Relaxed structures: Y10Sn3As3

One point defect at a time was put into Y10Sn3As3: As vacancy; Sn vacancy; H interstitial. The perfect cell has 32 atoms. Its lattice was held, and the atoms relaxed.

Y10Sn3As3 (P-62m), relaxed in r2SCAN:
{"group": "P-62m", "cell": {"a": 8.733, "c": 6.386}, "sites": [["As", "3g", 0, 0.3837, 0.5], ["Sn", "3f", 0, 0.6065, 0], ["Y", "3f", 0, 0.2433, 0], ["Y", "3g", 0, 0.7546, 0.5], ["Y", "4h", "1/3", "2/3", 0.2574]]}

Y10Sn3As3 (P-62m), relaxed in PBEsol:
{"group": "P-62m", "cell": {"a": 8.642, "c": 6.276}, "sites": [["As", "3g", 0, 0.6144, 0.5], ["Sn", "3f", 0, 0.395, 0], ["Y", "3f", 0, 0.7573, 0], ["Y", "3g", 0, 0.2452, 0.5], ["Y", "4h", "1/3", "2/3", 0.2581]]}

Y10Sn3As3 (P-62m), relaxed in r2SCAN+D3(BJ):
{"group": "P-62m", "cell": {"a": 8.693, "c": 6.337}, "sites": [["As", "3g", 0, 0.6159, 0.5], ["Sn", "3f", 0, 0.3937, 0], ["Y", "3f", 0, 0.757, 0], ["Y", "3g", 0, 0.2451, 0.5], ["Y", "4h", "1/3", "2/3", 0.2577]]}

A neutral As vacancy in Y10Sn3As3 (P-62m), 32-atom cell, relaxed in r2SCAN:
{"group": "Amm2", "cell": {"a": 12.772, "b": 15.126, "c": 8.733}, "sites": [["As", "2a", 0, 0, 0.3831], ["As", "4d", 0, 0.1914, 0.8075], ["As", "4e", 0.5, 0.1922, 0.8086], ["Sn", "4c", 0.2562, 0, 0.6034], ["Sn", "8f", 0.2489, 0.1963, 0.1967], ["Y", "2a", 0, 0, 0.7539], ["Y", "2b", 0.5, 0, 0.7627], ["Y", "4c", 0.2385, 0, 0.244], ["Y", "4d", 0, 0.124, 0.1225], ["Y", "4e", 0.5, 0.1231, 0.1246], ["Y", "8f", 0.1216, 0.1662, 0.5001], ["Y", "8f", 0.2486, 0.121, 0.8777], ["Y", "8f", 0.3768, 0.1709, 0.4989]]}

A neutral As vacancy in Y10Sn3As3 (P-62m), 32-atom cell, relaxed in PBEsol:
{"group": "Amm2", "cell": {"a": 12.552, "b": 14.969, "c": 8.642}, "sites": [["As", "2b", 0.5, 0, 0.3849], ["As", "4d", 0, 0.1932, 0.8074], ["As", "4e", 0.5, 0.1924, 0.8068], ["Sn", "4c", 0.2451, 0, 0.6028], ["Sn", "8f", 0.2508, 0.1972, 0.1974], ["Y", "2a", 0, 0, 0.764], ["Y", "2b", 0.5, 0, 0.754], ["Y", "4c", 0.2611, 0, 0.2432], ["Y", "4d", 0, 0.1233, 0.1231], ["Y", "4e", 0.5, 0.1237, 0.1226], ["Y", "8f", 0.1229, 0.1701, 0.499], ["Y", "8f", 0.2509, 0.1208, 0.8783], ["Y", "8f", 0.3787, 0.1662, 0.5002]]}

A neutral Sn vacancy in Y10Sn3As3 (P-62m), 32-atom cell, relaxed in r2SCAN:
{"group": "Amm2", "cell": {"a": 12.772, "b": 15.126, "c": 8.733}, "sites": [["As", "4c", 0.2427, 0, 0.3885], ["As", "8f", 0.2479, 0.1914, 0.8081], ["Sn", "2b", 0.5, 0, 0.6045], ["Sn", "4d", 0, 0.1955, 0.1945], ["Sn", "4e", 0.5, 0.1961, 0.1974], ["Y", "2a", 0, 0, 0.2501], ["Y", "2b", 0.5, 0, 0.2428], ["Y", "4c", 0.2574, 0, 0.7526], ["Y", "4d", 0, 0.1183, 0.8688], ["Y", "4e", 0.5, 0.1219, 0.8776], ["Y", "8f", 0.1288, 0.1659, 0.5033], ["Y", "8f", 0.2481, 0.1224, 0.1233], ["Y", "8f", 0.3702, 0.1685, 0.5001]]}

A neutral Sn vacancy in Y10Sn3As3 (P-62m), 32-atom cell, relaxed in PBEsol:
{"group": "Amm2", "cell": {"a": 12.552, "b": 14.969, "c": 8.642}, "sites": [["As", "4c", 0.2453, 0, 0.3886], ["As", "8f", 0.2475, 0.1926, 0.8074], ["Sn", "2b", 0.5, 0, 0.6035], ["Sn", "4d", 0, 0.1964, 0.195], ["Sn", "4e", 0.5, 0.1967, 0.1981], ["Y", "2a", 0, 0, 0.249], ["Y", "2b", 0.5, 0, 0.2428], ["Y", "4c", 0.257, 0, 0.7529], ["Y", "4d", 0, 0.1186, 0.87], ["Y", "4e", 0.5, 0.1216, 0.8778], ["Y", "8f", 0.1289, 0.1648, 0.5031], ["Y", "8f", 0.2481, 0.1224, 0.123], ["Y", "8f", 0.3699, 0.1685, 0.5003]]}

A neutral H interstitial in Y10Sn3As3 (P-62m), 32-atom cell, relaxed in r2SCAN:
{"group": "P31m", "cell": {"a": 8.733, "c": 12.772}, "sites": [["As", "3c", 0, 0.3816, 0.2507], ["As", "3c", 0, 0.3834, 0.7491], ["H", "1a", 0, 0, 0.3687], ["Sn", "3c", 0, 0.6067, 0.0004], ["Sn", "3c", 0, 0.609, 0.4999], ["Y", "2b", "1/3", "2/3", 0.1293], ["Y", "2b", "1/3", "2/3", 0.3712], ["Y", "2b", "1/3", "2/3", 0.6283], ["Y", "2b", "1/3", "2/3", 0.8715], ["Y", "3c", 0, 0.244, 0.0009], ["Y", "3c", 0, 0.2476, 0.5009], ["Y", "3c", 0, 0.752, 0.2499], ["Y", "3c", 0, 0.7539, 0.7496]]}

A neutral H interstitial in Y10Sn3As3 (P-62m), 32-atom cell, relaxed in PBEsol:
{"group": "P31m", "cell": {"a": 8.642, "c": 12.552}, "sites": [["As", "3c", 0, 0.3834, 0.2505], ["As", "3c", 0, 0.3853, 0.7493], ["H", "1a", 0, 0, 0.3709], ["Sn", "3c", 0, 0.6052, 0.0004], ["Sn", "3c", 0, 0.607, 0.4999], ["Y", "2b", "1/3", "2/3", 0.1297], ["Y", "2b", "1/3", "2/3", 0.3708], ["Y", "2b", "1/3", "2/3", 0.6286], ["Y", "2b", "1/3", "2/3", 0.8711], ["Y", "3c", 0, 0.2433, 0.0008], ["Y", "3c", 0, 0.2461, 0.5002], ["Y", "3c", 0, 0.7523, 0.25], ["Y", "3c", 0, 0.7542, 0.7497]]}

A neutral H interstitial in Y10Sn3As3 (P-62m), 32-atom cell, relaxed in r2SCAN+D3(BJ):
{"group": "P31m", "cell": {"a": 8.693, "c": 12.674}, "sites": [["As", "3c", 0, 0.3819, 0.2507], ["As", "3c", 0, 0.3837, 0.7491], ["H", "1a", 0, 0, 0.3698], ["Sn", "3c", 0, 0.6065, 0.0004], ["Sn", "3c", 0, 0.6087, 0.4998], ["Y", "2b", "1/3", "2/3", 0.1294], ["Y", "2b", "1/3", "2/3", 0.371], ["Y", "2b", "1/3", "2/3", 0.6285], ["Y", "2b", "1/3", "2/3", 0.8713], ["Y", "3c", 0, 0.2437, 0.0009], ["Y", "3c", 0, 0.2473, 0.5009], ["Y", "3c", 0, 0.7521, 0.2498], ["Y", "3c", 0, 0.7542, 0.7496]]}
